Relaxed surfaces of Ba6Ru3O14 (P3)

Miller indices refer to the conventional cell with roughly a = 9.6 Å, c = 5.4 Å. A slab's termination, or an adsorbate's site, needn't be the most stable one. Unless it was free, the lattice is the bulk crystal's, which may come from another functional.

A (01-11) slab with N added as an adsorbate (12 Ba, 1 N, 28 O and 6 Ru atoms, net moment 1 μB), relaxed in RPBE with the first 28 atoms held:
47
Lattice="9.5789 0 0 4.7676 10.1507 0 0 0 25.3313" pbc="T T F"
Ba 11.688 9.132 6.754
O 9.161 9.298 6.946
Ba 6.673 10.069 7.497
O 4.687 7.963 7.554
O 6.387 0.966 8.066
O 3.608 1.506 8.427
Ru 4.79 0.024 8.699
O 9.525 3.736 8.691
O 3.66 5.287 8.877
Ru 4.725 6.738 8.891
Ba 8.94 6.792 8.965
O 10.862 8.518 8.997
O 6.38 5.993 9.322
O 7.939 9.077 9.406
Ba 5.526 3.141 9.649
O 9.9 0.801 9.683
Ru 9.598 2.565 10.015
O 5.137 0.796 10.511
O 4.33 7.515 10.533
Ba 12.195 9.749 10.825
O 8.034 2.592 10.94
O 10.865 3.025 11.237
Ba 2.794 0.431 11.424
Ba 11.884 5.697 11.407
O 9.255 6.275 11.532
Ba 6.586 6.735 12.167
O 4.759 4.385 12.258
O 11.178 8.032 12.749
O 8.351 8.532 13.17
Ru 9.625 6.971 13.394
O 3.811 1.899 13.53
Ba 9.138 3.543 13.574
O 9.688 0.715 13.726
O 10.904 5.452 13.695
Ru 4.814 3.385 13.79
O 6.431 2.612 13.966
O 8.148 5.816 14.028
O 5.29 7.234 14.298
Ba 10.269 10 14.379
Ba 12.622 6.829 15.13
O 4.294 4.224 15.237
O 9.923 7.658 15.223
Ru 9.459 0.486 15.484
Ba 7.211 7.482 15.696
O 12.735 9.66 15.731
N 9.178 2.028 16.093
O 6.056 9.925 16.284

A (01-11) slab with N added as an adsorbate (12 Ba, 1 N, 28 O and 6 Ru atoms, net moment 1 μB), relaxed in RPBE with the first 28 atoms held:
47
Lattice="9.5789 0 0 4.7676 10.1507 0 0 0 25.3313" pbc="T T F"
Ba 11.688 9.132 6.754
O 9.161 9.298 6.946
Ba 6.673 10.069 7.497
O 4.687 7.963 7.554
O 6.387 0.966 8.066
O 3.608 1.506 8.427
Ru 4.79 0.024 8.699
O 9.525 3.736 8.691
O 3.66 5.287 8.877
Ru 4.725 6.738 8.891
Ba 8.94 6.792 8.965
O 10.862 8.518 8.997
O 6.38 5.993 9.322
O 7.939 9.077 9.406
Ba 5.526 3.141 9.649
O 9.9 0.801 9.683
Ru 9.598 2.565 10.015
O 5.137 0.796 10.511
O 4.33 7.515 10.533
Ba 12.195 9.749 10.825
O 8.034 2.592 10.94
O 10.865 3.025 11.237
Ba 2.794 0.431 11.424
Ba 11.884 5.697 11.407
O 9.255 6.275 11.532
Ba 6.586 6.735 12.167
O 4.759 4.385 12.258
O 11.178 8.032 12.749
O 9.65 0.346 13.03
O 8.316 8.494 13.231
Ru 9.61 6.958 13.373
Ba 9.134 3.448 13.473
O 3.866 1.935 13.637
O 10.853 5.416 13.716
Ru 4.879 3.415 13.818
O 6.514 2.654 14.002
O 8.088 5.816 14.044
O 5.114 7.771 14.287
Ba 10.449 10.009 14.402
Ru 4.726 9.62 14.619
O 4.445 4.426 15.203
Ba 12.37 6.72 15.305
O 9.916 7.645 15.282
O 12.75 9.323 15.613
N 0.92 0.522 15.739
Ba 7.407 7.645 15.686
O 1.909 0.268 16.471

A (01-11) slab (12 Ba, 28 O and 6 Ru atoms, net moment 0.1 μB), relaxed in RPBE with the first 28 atoms held:
46
Lattice="9.5789 0 0 4.7676 10.1507 0 0 0 25.3313" pbc="T T F"
Ba 11.688 9.132 6.754
O 9.161 9.298 6.946
Ba 6.673 10.069 7.497
O 4.687 7.963 7.554
O 6.387 0.966 8.066
O 3.608 1.506 8.427
Ru 4.79 0.024 8.699
O 9.525 3.736 8.691
O 3.66 5.287 8.877
Ru 4.725 6.738 8.891
Ba 8.94 6.792 8.965
O 10.862 8.518 8.997
O 6.38 5.993 9.322
O 7.939 9.077 9.406
Ba 5.526 3.141 9.649
O 9.9 0.801 9.683
Ru 9.598 2.565 10.015
O 5.137 0.796 10.511
O 4.33 7.515 10.533
Ba 12.195 9.749 10.825
O 8.034 2.592 10.94
O 10.865 3.025 11.237
Ba 2.794 0.431 11.424
Ba 11.884 5.697 11.407
O 9.255 6.275 11.532
Ba 6.586 6.735 12.167
O 4.759 4.385 12.258
O 11.178 8.032 12.749
O 8.325 8.5 13.206
Ba 9.067 3.488 13.396
Ru 9.606 6.972 13.364
O 9.638 0.575 13.479
O 3.847 1.921 13.644
O 10.839 5.429 13.723
Ru 4.854 3.419 13.831
O 6.489 2.638 14.037
O 8.071 5.82 14.037
O 5.148 7.818 14.401
Ba 10.389 10.038 14.363
Ru 4.864 9.627 14.891
O 4.428 4.465 15.205
Ba 12.356 6.723 15.28
O 9.918 7.662 15.296
O 12.741 9.387 15.565
Ba 7.477 7.472 15.806
O 6.15 9.796 16.121

A (01-11) slab with OH added as an adsorbate (12 Ba, 1 H, 29 O and 6 Ru atoms, net moment 1 μB), relaxed in RPBE with the first 29 atoms held:
48
Lattice="9.5789 0 0 4.7676 10.1507 0 0 0 25.3313" pbc="T T F"
O 6.179 9.747 6.789
Ba 7.477 7.399 6.98
O 12.757 9.34 7.267
Ba 12.329 6.675 7.522
O 9.893 7.672 7.544
O 4.416 4.426 7.615
Ru 4.87 9.501 7.987
O 5.161 7.665 8.363
Ba 10.394 10.033 8.472
O 6.499 2.633 8.796
O 8.068 5.825 8.8
Ru 4.858 3.41 9.005
O 10.832 5.424 9.108
O 3.859 1.907 9.197
O 9.648 0.256 9.523
Ba 9.055 3.518 9.458
Ru 9.605 6.986 9.483
O 8.366 8.511 9.726
O 11.178 8.032 10.082
O 4.759 4.385 10.573
Ba 6.586 6.735 10.664
O 9.255 6.275 11.299
Ba 2.794 0.431 11.407
Ba 11.884 5.697 11.424
O 10.865 3.025 11.595
O 8.034 2.592 11.891
Ba 12.195 9.749 12.006
O 5.137 0.796 12.321
O 4.33 7.515 12.298
Ru 9.586 2.65 12.866
O 9.914 0.934 13.315
O 7.96 9.051 13.397
O 6.373 5.946 13.511
Ba 5.5 3.028 13.552
O 10.891 8.53 13.771
Ru 4.758 6.712 13.896
O 3.636 5.312 13.964
Ba 9 6.872 14.005
O 9.524 3.872 14.126
Ru 9.558 10.096 14.148
O 3.63 1.452 14.48
O 6.371 0.96 14.762
O 4.74 7.851 15.257
Ba 6.628 10.119 15.585
O 9.207 9.199 15.844
Ba 11.929 9.315 16.217
O 9.319 0.296 17.174
H 9.274 1.041 17.792

A (01-11) slab (12 Ba, 28 O and 6 Ru atoms, net moment 0.1 μB), relaxed in RPBE with the first 29 atoms held:
46
Lattice="9.5789 0 0 4.7676 10.1507 0 0 0 25.3313" pbc="T T F"
O 6.179 9.747 6.789
Ba 7.477 7.399 6.98
O 12.757 9.34 7.267
Ba 12.329 6.675 7.522
O 9.893 7.672 7.544
O 4.416 4.426 7.615
Ru 4.87 9.501 7.987
O 5.161 7.665 8.363
Ba 10.394 10.033 8.472
O 6.499 2.633 8.796
O 8.068 5.825 8.8
Ru 4.858 3.41 9.005
O 10.832 5.424 9.108
O 3.859 1.907 9.197
O 9.648 0.256 9.523
Ba 9.055 3.518 9.458
Ru 9.605 6.986 9.483
O 8.366 8.511 9.726
O 11.178 8.032 10.082
O 4.759 4.385 10.573
Ba 6.586 6.735 10.664
O 9.255 6.275 11.299
Ba 2.794 0.431 11.407
Ba 11.884 5.697 11.424
O 10.865 3.025 11.595
O 8.034 2.592 11.891
Ba 12.195 9.749 12.006
O 5.137 0.796 12.321
O 4.33 7.515 12.298
Ru 9.593 2.662 12.891
O 9.917 0.931 13.358
O 7.934 9.083 13.417
Ba 5.551 3.088 13.484
O 6.371 5.991 13.561
O 10.86 8.501 13.801
Ru 4.714 6.745 13.948
Ba 8.93 6.772 13.875
O 3.651 5.292 13.996
O 9.475 3.921 14.131
Ru 9.56 10.128 14.124
O 3.644 1.476 14.483
O 6.396 0.92 14.8
O 4.672 7.979 15.28
Ba 6.686 10.042 15.374
O 9.169 9.209 15.868
Ba 11.692 9.072 16.076

A (01-11) slab with C added as an adsorbate (12 Ba, 1 C, 28 O and 6 Ru atoms, net moment 0.6 μB), relaxed in RPBE with the first 28 atoms held:
47
Lattice="9.5789 0 0 4.7676 10.1507 0 0 0 25.3313" pbc="T T F"
Ba 11.688 9.132 6.754
O 9.161 9.298 6.946
Ba 6.673 10.069 7.497
O 4.687 7.963 7.554
O 6.387 0.966 8.066
O 3.608 1.506 8.427
Ru 4.79 0.024 8.699
O 9.525 3.736 8.691
O 3.66 5.287 8.877
Ru 4.725 6.738 8.891
Ba 8.94 6.792 8.965
O 10.862 8.518 8.997
O 6.38 5.993 9.322
O 7.939 9.077 9.406
Ba 5.526 3.141 9.649
O 9.9 0.801 9.683
Ru 9.598 2.565 10.015
O 5.137 0.796 10.511
O 4.33 7.515 10.533
Ba 12.195 9.749 10.825
O 8.034 2.592 10.94
O 10.865 3.025 11.237
Ba 2.794 0.431 11.424
Ba 11.884 5.697 11.407
O 9.255 6.275 11.532
Ba 6.586 6.735 12.167
O 4.759 4.385 12.258
O 11.178 8.032 12.749
O 8.311 8.49 13.232
O 9.489 0.623 13.318
Ba 9.079 3.437 13.411
Ru 9.613 6.96 13.367
O 3.837 1.913 13.632
O 10.844 5.42 13.721
Ru 4.846 3.408 13.825
O 6.476 2.627 14.039
O 8.075 5.804 14.045
Ba 10.389 10.023 14.389
O 5.176 7.742 14.451
Ru 4.722 9.592 14.708
O 4.412 4.433 15.208
Ba 12.347 6.687 15.321
O 9.912 7.637 15.297
O 12.697 9.332 15.63
Ba 7.463 7.436 15.762
C 1.13 0.065 15.906
O 1.911 0.368 16.77

A (10-10) slab (24 Ba, 56 O and 12 Ru atoms), relaxed in r2SCAN with the first 40 atoms held:
92
Lattice="10.9132 0 0 -5.8668 9.1586 0 0 0 31.799" pbc="T T F"
Ba 4.301 3.671 12.655
Ba -4.089 8.25 12.655
O 1.467 3.365 12.882
O -1.844 4.036 12.933
O 3.99 7.945 12.882
O 0.679 8.616 12.933
O 6.186 2.109 13.43
O -2.204 6.688 13.43
Ba 8.6 1.312 13.743
Ba 0.21 5.891 13.743
O 0.552 1.075 14.505
Ru 1.426 2.624 14.513
O 3.075 5.654 14.505
Ru 3.95 7.204 14.513
Ba 4.77 0.201 14.709
Ba 7.294 4.78 14.709
O 3.127 2.47 15.047
O 5.651 7.05 15.047
O 0.664 3.793 15.638
O 3.188 8.372 15.638
O 8.218 2.501 16.161
O -0.172 7.08 16.161
O 5.699 3.889 16.882
O -2.691 8.468 16.882
O 5.901 0.942 17.202
Ba 3.062 4.381 17.203
O -2.489 5.522 17.202
Ba -5.328 8.96 17.203
Ru 6.788 2.485 17.289
Ru -1.602 7.064 17.289
Ba -0.75 3.302 17.991
Ba 1.773 7.881 17.991
O 1.603 2.227 18.406
O 4.126 6.806 18.406
O 9.604 0.319 18.914
O 7.514 2.995 18.87
O 1.214 4.898 18.914
O -0.876 7.574 18.87
Ba 3.696 0.869 19.151
Ba 6.219 5.448 19.151
O 4.154 4.481 8.003
O -4.236 9.06 8.003
O 9.928 1.478 8.632
O 1.538 6.058 8.632
Ru 0.185 0.172 8.966
Ru 2.708 4.751 8.966
Ba 7.402 2.191 9.132
Ba -0.988 6.77 9.132
O 1.903 3.216 9.426
O 4.426 7.795 9.426
Ba 3.413 1.053 9.776
Ba 5.936 5.632 9.776
O -2.564 4.463 10.09
O -0.04 9.043 10.09
O 0.865 0.647 10.614
O 3.388 5.226 10.614
O 5.459 2.531 10.656
O -2.931 7.11 10.656
Ba -0.345 3.099 10.898
Ba 2.178 7.678 10.898
O 7.915 1.181 11.281
O -0.475 5.761 11.281
Ru 5.985 0.967 11.795
Ru -2.405 5.546 11.795
O 4.068 0.813 12.248
O 6.591 5.393 12.248
O 3.686 3.549 19.567
O -4.704 8.128 19.567
Ru 1.774 3.37 20.026
Ru 4.297 7.95 20.026
O -0.168 3.193 20.505
O 2.355 7.773 20.505
Ba 8.262 1.394 20.906
Ba -0.128 5.973 20.906
O 5.55 1.177 21.172
O 2.29 1.839 21.197
O -2.84 5.757 21.172
O 4.813 6.419 21.197
O 1.938 4.486 21.752
O 4.461 9.065 21.752
Ba 4.395 3.545 21.989
Ba -3.995 8.124 21.989
O 7.094 3.45 22.328
O -1.296 8.03 22.328
Ba 0.421 2.469 22.737
Ba 2.944 7.048 22.737
Ru 5.464 0.345 22.804
Ru -2.926 4.925 22.804
O -1.227 4.561 23.206
O 1.296 9.14 23.206
O 4.503 1.437 23.786
O 7.027 6.016 23.786

A (01-11) slab (24 Ba, 56 O and 12 Ru atoms), relaxed in r2SCAN with the first 48 atoms held:
92
Lattice="9.5241 0 0 -4.8115 9.8025 0 0 0 33.5968" pbc="T T F"
Ba 2.216 6.323 12.322
Ba 2.654 1.184 12.43
O -0.363 6.546 12.728
O 4.703 5.112 12.946
Ba -2.855 7.281 12.99
O 0.024 1.267 13.835
O 1.629 8.363 13.857
O -1.211 8.903 14.226
Ba -0.58 4.145 14.301
O 3.65 2.744 14.399
Ru 4.809 4.15 14.443
Ru 0.029 7.369 14.5
O 1.284 5.836 14.807
O 6.381 3.353 14.867
Ba 5.484 0.717 15.014
O 5.135 8.406 15.029
O -1.563 6.344 15.159
Ru 0.054 0.329 15.346
O 4.456 5.16 15.916
O 8.009 0.415 16.206
Ba 2.803 7.295 16.265
O 0.389 8.17 16.294
O 1.301 0.891 16.499
Ba 2.259 3.534 16.744
Ba -2.115 8.198 16.852
O -0.32 3.757 17.15
O 4.746 2.323 17.369
Ba 6.712 4.492 17.412
O 1.672 5.574 18.279
O 4.779 8.281 18.257
O -1.167 6.114 18.648
Ba -0.537 1.356 18.723
O -1.119 9.757 18.821
Ru 4.852 1.361 18.865
Ru 0.072 4.58 18.922
O 1.327 3.046 19.229
O 6.424 0.564 19.289
Ba 0.716 7.73 19.436
O 5.178 5.617 19.451
O -1.52 3.555 19.581
Ru 4.809 7.342 19.768
O 4.499 2.371 20.338
O 3.24 7.429 20.628
Ba 2.846 4.506 20.687
O 0.432 5.381 20.716
O -3.468 7.904 20.921
Ba 2.302 0.745 21.167
Ba -2.071 5.409 21.275
Ba 2.089 9.165 8.089
O -0.381 9.174 8.462
O 4.591 8.269 8.618
Ba 2.037 0.233 8.747
O -0.119 4.199 9.414
O 6.399 1.225 9.523
O 3.656 5.59 9.802
O 3.667 1.749 9.912
Ru 4.706 7.018 9.929
Ba -0.649 6.846 10.054
Ru 4.848 0.251 10.252
O 6.332 6.227 10.311
O 1.325 8.491 10.449
O 0.424 1.419 10.534
Ba 5.499 3.505 10.567
Ru 0.035 3.168 10.822
O -1.606 9.06 10.858
O 4.47 7.938 11.501
O -1.532 3.159 11.742
Ba 7.711 0.279 11.887
O 5.225 1.067 11.976
O 1.243 3.692 12.046
O -0.302 0.989 21.489
Ba 6.665 1.706 21.804
O 0.006 9.302 21.991
O 1.689 2.807 22.647
O 4.828 5.473 22.799
O -1.196 3.349 23.022
Ba 4.222 8.35 23.071
Ru 0.062 1.81 23.233
O -1.032 6.994 23.387
Ru 0.059 8.393 23.538
O 1.294 0.319 23.593
O 1.646 7.575 23.654
Ba 0.784 4.928 23.778
O 8.044 0.769 23.898
O 5.157 2.771 23.996
Ru 4.844 4.562 24.341
O -0.278 9.422 24.911
Ba 2.798 1.757 24.979
O 3.182 4.459 25.026
O 0.373 2.595 25.061
Ba 7.446 2.54 25.487
O 6.134 4.89 25.491

A (02-21) slab (48 Ba, 112 O and 24 Ru atoms), relaxed in r2SCAN with the first 92 atoms held:
184
Lattice="14.0858 0 0 6.3745 18.0225 0 0 0 30.91" pbc="T T F"
Ba 1.073 0.245 12.26
Ba 4.26 9.256 12.26
Ru 2.428 4.199 12.403
Ru 5.615 13.21 12.403
O 1.122 2.933 12.526
O 4.309 11.944 12.526
O 11.581 2.564 12.801
Ba 11.419 8.306 12.779
O 14.769 11.576 12.801
Ba 14.606 17.317 12.779
O 7.37 5.771 13.258
O 4.959 7.026 13.332
O 14.197 8.812 13.252
O 10.557 14.782 13.258
O 8.146 16.037 13.332
O 17.384 17.824 13.252
Ru 6.846 7.673 13.536
Ru 10.033 16.684 13.536
O 3.09 0.557 13.814
O 8.715 8.314 13.772
O 6.277 9.568 13.814
O 11.902 17.326 13.772
O 8.695 1.918 14.101
O 2.899 4.449 14.136
O 11.883 10.93 14.101
O 6.086 13.46 14.136
O 5.838 2.618 14.353
Ba 16.06 7.086 14.405
O 9.025 11.629 14.353
Ba 19.247 16.098 14.405
O 13.911 5.099 14.481
O 17.098 14.111 14.481
O 13.841 0.47 14.844
O 17.028 9.481 14.844
Ba 9.264 6.089 15.04
Ba 12.451 15.1 15.04
Ru 7.395 2.405 15.213
Ba 5.286 5.296 15.187
O 11.9 7.175 15.208
Ru 10.582 11.416 15.213
Ba 8.473 14.307 15.187
O 15.087 16.187 15.208
Ba 1.162 2.611 15.31
Ba 4.349 11.622 15.31
Ba 11.307 1.629 15.513
O 6.887 7.278 15.502
Ba 14.494 10.641 15.513
O 10.074 16.29 15.502
Ru 12.661 5.583 15.656
Ru 15.849 14.595 15.656
O 11.355 4.317 15.779
O 14.543 13.329 15.779
Ba 4.379 0.679 16.032
Ba 7.566 9.691 16.032
O 7.729 3.949 16.054
O 10.916 12.96 16.054
O 7.158 1.186 16.505
O 3.518 7.156 16.511
O 10.345 10.197 16.505
O 6.705 16.167 16.511
O 15.193 8.411 16.585
O 18.38 17.422 16.585
Ru 13.892 0.047 16.789
Ru 17.079 9.058 16.789
O 1.675 0.688 17.025
O 4.863 9.699 17.025
O 13.324 1.942 17.067
O 16.511 10.953 17.067
O 4.843 3.303 17.353
O 13.133 5.834 17.388
O 8.03 12.314 17.353
O 16.32 14.845 17.388
O 1.986 4.002 17.606
O 5.173 13.013 17.606
O 10.058 6.484 17.734
Ba 12.208 8.471 17.658
O 13.246 15.495 17.734
Ba 15.395 17.482 17.658
O 9.989 1.854 18.097
O 13.176 10.866 18.097
Ba 5.412 7.474 18.293
Ba 8.599 16.485 18.293
Ba 15.519 6.681 18.44
Ba 18.707 15.692 18.44
Ru 3.543 3.79 18.466
O 8.048 8.56 18.461
Ru 6.73 12.801 18.466
O 11.235 17.571 18.461
Ba 11.396 3.996 18.563
Ba 14.583 13.007 18.563
O 17.12 8.663 18.755
O 20.307 17.674 18.755
Ba 9.303 4.437 8.157
Ba 12.49 13.449 8.157
O 7.988 2.172 8.436
O 11.176 11.183 8.436
O 6.341 4.493 8.477
O 10.281 6.791 8.495
O 9.528 13.504 8.477
O 13.469 15.802 8.495
O 5.058 1.578 9.024
Ru 6.351 2.799 9.045
Ba 11.93 8.75 8.974
O 8.245 10.589 9.024
Ru 9.539 11.81 9.045
Ba 15.117 17.762 8.974
Ba 7.978 7.986 9.249
Ba 11.165 16.998 9.249
O 10.935 4.455 10.048
O 14.123 13.467 10.048
O 8.554 5.694 10.259
O 11.741 14.705 10.259
Ru 10.453 6.299 10.446
Ru 13.641 15.31 10.446
O 12.301 6.87 10.586
O 15.488 15.882 10.586
O 9.955 8.27 10.699
O 13.142 17.281 10.699
O 6.849 2.95 10.842
O 10.036 11.961 10.842
O 12.791 0.616 10.965
O 15.978 9.627 10.965
O 9.79 1.088 11.077
O 12.977 10.099 11.077
Ba 5.972 5.527 11.181
Ba 9.16 14.539 11.181
O 3.867 3.709 11.499
O 6.704 8.123 11.536
O 7.054 12.72 11.499
O 9.891 17.134 11.536
Ba 12.998 4.664 11.765
Ba 16.185 13.676 11.765
Ru 11.375 0.973 11.934
O 15.667 5.681 11.914
Ru 14.563 9.985 11.934
O 18.854 14.692 11.914
Ba 9.126 3.7 11.981
Ba 12.314 12.712 11.981
Ba 5.081 1.279 12.073
Ba 8.268 10.29 12.073
O 10.581 5.865 12.36
O 13.768 14.877 12.36
Ba 7.45 3 18.691
Ba 10.637 12.012 18.691
O 7.513 5.803 18.829
O 10.7 14.814 18.829
Ru 8.828 7.023 18.947
Ru 12.015 16.034 18.947
Ba 14.629 2.159 19.194
O 3.914 5.38 19.177
Ba 17.816 11.17 19.194
O 7.101 14.391 19.177
O 3.247 2.537 19.655
O 13.793 8.517 19.732
O 6.434 11.548 19.655
O 16.98 17.528 19.732
O 8.229 0.785 19.86
O 11.416 9.796 19.86
Ru 10.052 1.428 20.003
Ru 13.239 10.439 20.003
O 14.511 4.663 20.141
O 17.698 13.674 20.141
O 11.952 2.067 20.27
O 9.463 3.258 20.317
O 15.139 11.078 20.27
O 12.651 12.27 20.317
O 9.495 7.078 20.561
O 12.682 16.089 20.561
O 12.029 5.375 21.126
O 15.216 14.386 21.126
Ba 15.594 8.833 21.367
Ba 18.782 17.844 21.367
Ba 11.824 7.98 21.595
Ba 15.011 16.992 21.595
Ru 13.776 5.07 21.732
Ru 16.964 14.081 21.732
O 10.185 1.016 21.975
O 13.372 10.027 21.975
O 14.251 6.732 22.277
O 17.438 15.743 22.277
Ba 10.822 3.43 22.374
Ba 14.009 12.441 22.374
O 13.454 3.748 22.857
O 16.641 12.759 22.857

A (0001) slab (24 Ba, 56 O and 12 Ru atoms), relaxed in r2SCAN with the first 36 atoms held:
92
Lattice="9.5241 0 0 -0.0126 16.5824 0 0 0 26.0171" pbc="T T F"
O 6.096 1.622 11.514
O 3.248 2.24 11.541
O 5.2 4.391 11.527
O 1.327 9.914 11.514
O 8.004 10.531 11.541
O 0.432 12.682 11.527
Ba 7.614 3.634 11.969
Ba 2.697 4.712 11.984
Ba 8.987 8.213 11.988
Ba 2.846 11.926 11.969
Ba 7.453 13.003 11.984
Ba 4.219 16.504 11.988
Ru 0.096 0.003 12.105
Ru 4.852 8.294 12.105
O 9.267 1.643 12.812
O 3.693 7.081 12.818
O 4.499 9.934 12.812
O 8.449 15.372 12.818
O 6.424 7.846 12.889
O 1.655 16.137 12.889
O 0.067 5.531 13.128
O 4.822 13.822 13.128
Ba 7.07 0.709 14.381
Ba 1.999 1.875 14.434
Ba 5.527 5.694 14.42
Ba 2.302 9 14.381
Ba 6.755 10.166 14.434
Ba 0.759 13.985 14.42
O 4.492 1.114 14.604
O 6.484 3.253 14.591
O 3.644 3.906 14.615
O 9.247 9.405 14.604
O 1.715 11.544 14.591
O 8.4 12.198 14.615
Ru 0.097 5.543 14.907
Ru 4.853 13.834 14.907
O 9.398 5.549 7.837
O 4.629 13.84 7.837
Ba 6.883 0.676 9.258
Ba 1.989 2.022 9.317
Ba 5.626 5.583 9.297
Ba 2.114 8.967 9.258
Ba 6.744 10.313 9.317
Ba 0.858 13.874 9.297
O 4.407 1.163 9.402
O 6.415 3.197 9.384
O 3.658 3.917 9.411
O 9.163 9.454 9.402
O 1.647 11.488 9.384
O 8.414 12.208 9.411
Ru 0.042 5.548 9.552
Ru 4.798 13.84 9.552
O 9.49 0.04 10.269
O 0.429 3.929 10.304
O 1.267 6.659 10.308
O 4.722 8.331 10.269
O 5.185 12.22 10.304
O 6.022 14.95 10.308
O 8 6.024 10.382
O 3.231 14.315 10.382
Ru 4.839 2.756 10.459
Ru 0.07 11.047 10.459
O 0.488 3.921 15.645
O 5.244 12.212 15.645
O 0.05 0.009 15.712
Ru 4.881 2.754 15.65
O 8.054 6.054 15.674
O 4.806 8.3 15.712
Ru 0.112 11.046 15.65
O 3.286 14.345 15.674
O 1.285 6.62 15.75
O 6.041 14.911 15.75
O 6.1 1.652 16.717
O 3.332 2.256 16.748
O 5.228 4.35 16.737
O 1.332 9.944 16.717
O 8.087 10.547 16.748
O 0.459 12.641 16.737
Ba 7.637 3.58 17.099
Ba 2.791 4.721 17.134
Ba 8.974 8.254 17.138
Ba 2.869 11.871 17.099
Ba 7.547 13.012 17.134
Ba 4.206 16.545 17.138
Ru 4.838 8.287 17.53
Ru 0.07 16.578 17.53
O 9.263 1.649 18.034
O 3.604 7.137 18.036
O 6.462 7.774 17.978
O 4.495 9.94 18.034
O 8.359 15.429 18.036
O 1.694 16.065 17.978

A (10-11) slab (24 Ba, 56 O and 12 Ru atoms), relaxed in r2SCAN with the first 49 atoms held:
92
Lattice="9.5241 0 0 -4.7252 9.8014 0 0 0 34.2102" pbc="T T F"
O 4.792 1.078 12.323
O 3.248 7.249 12.735
O -0.01 4.721 12.894
O 6.096 6.712 13.042
Ba 0.729 1.905 13.328
Ru 4.822 2.037 13.821
O 6.069 3.32 13.811
O 3.253 2.85 14.114
O -0.257 7.422 14.129
Ba 4.232 5.527 14.35
O 8.369 0.497 14.447
Ru 0.096 5.657 14.406
O -3.041 9.733 14.775
O 5.191 1.008 15.241
O 1.668 5.696 15.308
Ba 1.999 8.484 15.377
O -1.063 5.012 15.656
Ru 0.085 0.083 15.949
O 4.492 7.931 15.927
O 0.445 2.047 15.999
Ba -2.454 7.469 15.954
Ba 7.465 2.563 16.215
O 4.835 3.866 16.745
Ba 2.858 1.644 16.777
O 8.017 0.236 17.158
O 0.033 7.51 17.316
O -3.385 9.501 17.465
Ba 0.772 4.693 17.751
Ru 4.865 4.825 18.244
O 6.112 6.108 18.233
O 3.296 5.639 18.536
O 4.511 0.409 18.552
Ba 4.275 8.315 18.772
Ru 0.139 8.446 18.829
O -1.112 3.285 18.869
O 1.728 2.719 19.198
O 5.234 3.796 19.664
O 1.711 8.485 19.731
Ba 6.768 1.471 19.8
O -1.02 7.8 20.079
O -0.264 0.918 20.35
Ba 2.314 0.455 20.377
Ru 0.128 2.871 20.371
O 0.488 4.836 20.422
Ba -2.016 5.351 20.638
Ba 2.902 4.432 21.199
O 4.878 6.654 21.168
O 8.06 3.024 21.581
O 1.383 2.487 21.888
O -0.824 8.386 7.88
O 0.222 1.568 8.656
Ba -3.818 8.742 8.893
O 5.643 0.709 9.223
Ru -0.207 9.125 9.311
O -0.338 4.462 9.649
Ru 0.075 2.748 9.927
O 3.069 0.211 9.999
O 3.666 7.522 10.029
Ba 4.11 2.655 10.283
O -3.092 6.946 10.415
O 0.323 8.071 10.672
O 1.686 3.015 10.805
Ba 1.855 5.831 10.899
O 8.403 2.268 11.23
O 4.44 5.091 11.362
Ru 4.838 7.103 11.527
Ba 7.137 4.779 11.554
O -4.325 9.054 11.569
Ba 2.695 9.578 11.63
Ba -1.91 8.684 12.407
O 4.866 0.457 21.953
Ba 0.842 7.405 22.111
Ru 4.823 7.569 22.693
O -3.475 8.938 22.677
Ba -0.536 1.275 23.108
O 4.476 3.064 23.188
O -1.175 6.079 23.151
O 3.319 8.475 23.176
Ru 4.885 1.31 23.523
O 1.856 5.498 23.506
Ba 6.806 4.256 24.167
O 5.156 6.624 24.237
O 6.482 1.476 24.273
O -0.256 3.656 24.476
O 3.531 0.85 24.6
Ba 2.18 3.257 24.671
Ru 0.092 5.574 24.726
O 0.463 7.56 24.745
Ba -1.976 8.032 24.811
Ba 2.748 7.155 25.475
O -1.43 5.766 25.808
O 1.381 5.229 26.102
